Relaxed crystal structures

CsNbSe3 (Cmc21), relaxed in r2SCAN+rVV10:
{"group": "Cmc2_1", "cell": {"a": 7.527, "b": 13.019, "c": 6.16}, "sites": [["Cs", "4a", 0, 0.3364, 0.75], ["Nb", "4a", 0, 0.0297, 0.0188], ["Se", "4a", 0, 0.1697, 0.2653], ["Se", "8b", 0.2346, 0.924, 0.2372]]}

Li3NbSe4 (Pmn21), relaxed in r2SCAN+rVV10:
{"group": "Pmn2_1", "cell": {"a": 8.277, "b": 7.176, "c": 6.683}, "sites": [["Li", "2a", 0, 0.156, 0.498], ["Li", "4b", 0.2462, 0.3272, 1.0041], ["Nb", "2a", 0, 0.8261, 0.0032], ["Se", "2a", 0, 0.8232, 0.3621], ["Se", "2a", 0, 0.1426, 0.8858], ["Se", "4b", 0.2601, 0.3311, 0.3887]]}

KNbSe2 (P63mc), relaxed in r2SCAN+rVV10:
{"group": "P6_3mc", "cell": {"a": 3.597, "c": 16.093}, "sites": [["K", "2b", "1/3", "2/3", 0], ["Nb", "2b", "1/3", "2/3", 0.2515], ["Se", "2a", 0, 0, 0.1506], ["Se", "2a", 0, 0, 0.3521]]}

SrNb2Se4 (Pmn21), relaxed in r2SCAN+rVV10:
{"group": "Pmn2_1", "cell": {"a": 3.608, "b": 15.312, "c": 6.016}, "sites": [["Sr", "2a", 0, 0.2519, 0.333], ["Nb", "2a", 0, 0.0003, 0.328], ["Nb", "2a", 0, 0.5016, 0.6534], ["Se", "2a", 0, 0.1077, -0.0122], ["Se", "2a", 0, 0.8933, -0.0049], ["Se", "2a", 0, 0.3916, -0.0174], ["Se", "2a", 0, 0.6058, -0.0032]]}

CuNbSe2 (P63mc), relaxed in r2SCAN+rVV10:
{"group": "P6_3mc", "cell": {"a": 3.533, "c": 13.778}, "sites": [["Cu", "2b", "1/3", "2/3", 0.461], ["Nb", "2b", "1/3", "2/3", 0.2458], ["Se", "2b", "1/3", "2/3", 0.6281], ["Se", "2b", "1/3", "2/3", 0.8682]]}

Cs2Nb2OSe5 (P21), relaxed in r2SCAN+rVV10:
{"group": "P2_1", "cell": {"a": 7.536, "b": 6.175, "c": 13.366, "beta": 87.1}, "sites": [["Cs", "2a", 0.767, 0.7353, 0.073], ["Cs", "2a", 0.7456, 0.25, 0.433], ["Nb", "2a", 0.6816, 0.0739, 0.7206], ["Nb", "2a", 0.7983, 0.5496, 0.763], ["Se", "2a", 0.7238, 0.251, 0.893], ["Se", "2a", 0.4197, 0.2331, 0.6676], ["Se", "2a", 0.7592, 0.7689, 0.598], ["Se", "2a", 1.0503, 0.7214, 0.8225], ["Se", "2a", 0.5469, 0.7618, 0.8384], ["O", "2a", 0.8476, 0.2901, 0.6775]]}

Cs2Nb2Se5S (P21), relaxed in r2SCAN+rVV10:
{"group": "P2_1", "cell": {"a": 7.513, "b": 6.145, "c": 12.914, "beta": 90.15}, "sites": [["Cs", "2a", 0.7491, 0.7368, 0.093], ["Cs", "2a", 0.7563, 0.235, 0.4097], ["Nb", "2a", 0.7446, 0.019, 0.7204], ["Nb", "2a", 0.7595, 0.5158, 0.7768], ["Se", "2a", 0.7479, 0.2115, 0.9048], ["Se", "2a", 0.5039, 0.2437, 0.6609], ["Se", "2a", 0.7525, 0.7124, 0.5934], ["Se", "2a", -0.0052, 0.7468, 0.8378], ["Se", "2a", 0.5139, 0.741, 0.8346], ["S", "2a", 0.9724, 0.2432, 0.6701]]}

Rb2Nb2OSe5 (P21), relaxed in r2SCAN+rVV10:
{"group": "P2_1", "cell": {"a": 7.374, "b": 6.197, "c": 12.891, "beta": 86.07}, "sites": [["Rb", "2a", 0.7701, 0.7068, 0.0753], ["Rb", "2a", 0.7271, 0.235, 0.429], ["Nb", "2a", 0.6864, 0.0738, 0.7181], ["Nb", "2a", 0.8149, 0.547, 0.762], ["Se", "2a", 0.7247, 0.2483, 0.8957], ["Se", "2a", 0.4134, 0.217, 0.6632], ["Se", "2a", 0.7856, 0.7726, 0.593], ["Se", "2a", 0.0769, 0.6941, 0.8282], ["Se", "2a", 0.5602, 0.7608, 0.8426], ["O", "2a", 0.8536, 0.2914, 0.6707]]}
